Trigonal Sn5Te7 from first principles

The starting structure is a guess, made by putting other elements into another crystal's structure, and relaxing or resizing it with learned potentials.

r2SCAN+rVV10: meta-GGA DFT (our DFT code), gave the structure
rVV10: plane-wave DFT (our DFT code), relaxed for itself
MVS: meta-GGA DFT (VASP), at the r2SCAN+rVV10 geometry
HISS: hybrid DFT (our DFT code), at the r2SCAN+rVV10 geometry

Computing times, on virtual CPUs of a shared AMD EPYC server
Method | k-points | One run
r2SCAN+rVV10 (our DFT code) | 8×8×1 | 26 s on 2 CPUs
r2SCAN+rVV10 (VASP) | 8×8×1 | not given
rVV10 (our DFT code) | 8×8×1 | 33 s on 1 CPU
MVS (VASP) | 8×8×1 | not given
r2SCAN+rVV10 (VASP, second run) | 8×8×1 | not given
HISS (our DFT code) | 8×8×1 | 59 s on 6 CPUs
HSE06 (our DFT code) | 8×8×1 | 2.4 min on 6 CPUs
One run is the wall time to compute the 12-atom cell from scratch, at fixed geometry with those k-points, plus any analysis of its bands, orbitals and charges, which differs between methods.

HISS tends to make a metal's bands too wide and its moments too large, so a GGA is often nearer to measurement. MVS is the meta-GGA “made very simple”, a forerunner of SCAN. HISS is a doubly range-separated hybrid on PBE, with exact exchange only at middle range. The density of states is a broadened average over interpolated bands, and can be 20% or more from the value at the Fermi level itself. The k-mesh alone can make changes of about 3% in the density of states, so its trend here is hardly resolved.

{"space_group": "P-3m1 (No. 164)", "abc_angstrom": [4.31, 4.31, 23.683], "angles": [90, 90, 120], "sites": [["Sn", "1a", 0, 0, 0], ["Sn", "2d", 0.3333, 0.6667, 0.1602], ["Sn", "2d", 0.3333, 0.6667, 0.419], ["Te", "1b", 0, 0, 0.5], ["Te", "2c", 0, 0, 0.2279], ["Te", "2d", 0.6667, 0.3333, 0.3505], ["Te", "2d", 0.6667, 0.3333, 0.0749]]}

Property | Method and value
Formation energy (eV/atom) | r2SCAN+rVV10 gives −0.240, rVV10 gives −0.219
Density of states within 0.4 eV of E_F (states/eV per atom) | r2SCAN+rVV10 gives 0.49, rVV10 gives 0.60, MVS gives 0.41, HISS gives 0.42

At 0 K, rVV10 finds almost no stiffness against one strain, though local-orbital LDA in the program CP2K finds no imaginary vibration at the zone centre.